Relaxed structures: GaAs0.4375Sb0.5625/In0.3125Al0.6875As on In0.3125Ga0.6875As(001)

Each layer is strained to the substrate's lattice, and an alloy is one quasirandom cell.

A superlattice of the two layers (Al15As33Ga24In9Sb15), relaxed in r2SCAN:
96
Lattice="8.184 0 0 0 8.184 0 0 0 35.4419" pbc="T T T"
Ga 0.019 4.114 0.672
Ga 4.08 4.078 0.722
Ga 0.088 8.168 0.72
Ga 3.997 0.012 0.802
As 2.015 0.011 2.237
Sb 6.163 0.019 2.268
Sb 2.029 4.097 2.269
Sb 6.162 4.067 2.271
Ga 1.976 1.954 3.741
Ga 2.039 6.249 3.69
Ga 6.137 6.136 3.819
Ga 6.247 2.04 3.902
As 0.077 2.026 5.287
Sb 4.053 2.027 5.321
Sb 0.048 6.15 5.326
Sb 4.037 6.158 5.331
Ga 0.093 0.11 6.795
Ga 0.109 3.976 6.776
Ga 3.989 0.005 6.925
Ga 3.974 4.088 6.896
As 1.999 0.032 8.321
Sb 6.173 0.036 8.317
As 2 4.058 8.324
Sb 6.171 4.059 8.321
Ga 1.952 6.141 9.662
Ga 2.028 2.041 9.758
Ga 6.263 6.156 9.846
Ga 6.139 2.03 9.94
As 0.044 2.026 11.23
As 4.035 2.021 11.207
As 0.07 6.168 11.233
Sb 4.054 6.154 11.227
Ga 4.072 3.968 12.645
Ga 0.03 4.093 12.551
Ga 0.092 0.013 12.672
Ga 3.98 0.116 12.733
Sb 6.139 0.042 14.194
As 2.024 0.07 14.196
Sb 6.171 4.044 14.154
Sb 2.019 4.056 14.184
Ga 2.071 6.244 15.568
Ga 6.091 6.121 15.69
Ga 1.957 1.977 15.752
Ga 6.245 2.056 15.834
Sb 0.033 6.159 17.135
As 0.033 2.022 17.244
Sb 4.075 2.114 17.288
Sb 4.032 6.068 17.253
In 0.031 0.039 18.917
In 0.056 4.047 18.875
Al 4.036 4.103 18.982
In 4.066 8.17 18.997
As 6.069 4.179 20.339
As 2.114 4.077 20.508
As 6.165 8.104 20.483
As 2.024 0.012 20.598
Al 6.144 6.108 21.844
Al 2.054 2.059 21.934
In 6.126 2.083 21.901
Al 2.041 6.121 21.902
As 4.118 6.131 23.246
As 8.159 6.117 23.262
As 4.001 2.048 23.4
As 0.087 2.056 23.388
Al 4.1 4.129 24.682
Al 8.176 4.12 24.697
Al 4.101 8.142 24.679
Al 8.173 8.146 24.693
As 2.051 4.204 26.006
As 2.059 8.072 26.027
As 6.133 4.091 26.078
As 6.121 8.181 26.099
In 2.068 2.062 27.483
Al 6.119 2.059 27.485
Al 2.063 6.122 27.481
Al 6.119 6.122 27.476
As 0.007 6.129 28.785
As 8.084 2.048 28.912
As 4.083 6.034 28.874
As 4.196 2.148 28.994
Al 4.1 4.131 30.428
In 8.179 4.135 30.449
In 0.011 8.136 30.426
In 4.087 8.147 30.408
As 2.154 4.101 31.938
As 6.031 4.22 31.922
As 6.134 8.057 31.972
As 2.056 8.18 32.029
Al 2.065 2.067 33.338
In 6.122 2.047 33.364
Al 2.081 6.121 33.363
Al 6.107 6.138 33.427
As 0.023 6.139 34.724
As 0.111 2.05 34.795
As 3.982 2.028 34.837
As 4.072 6.154 34.819
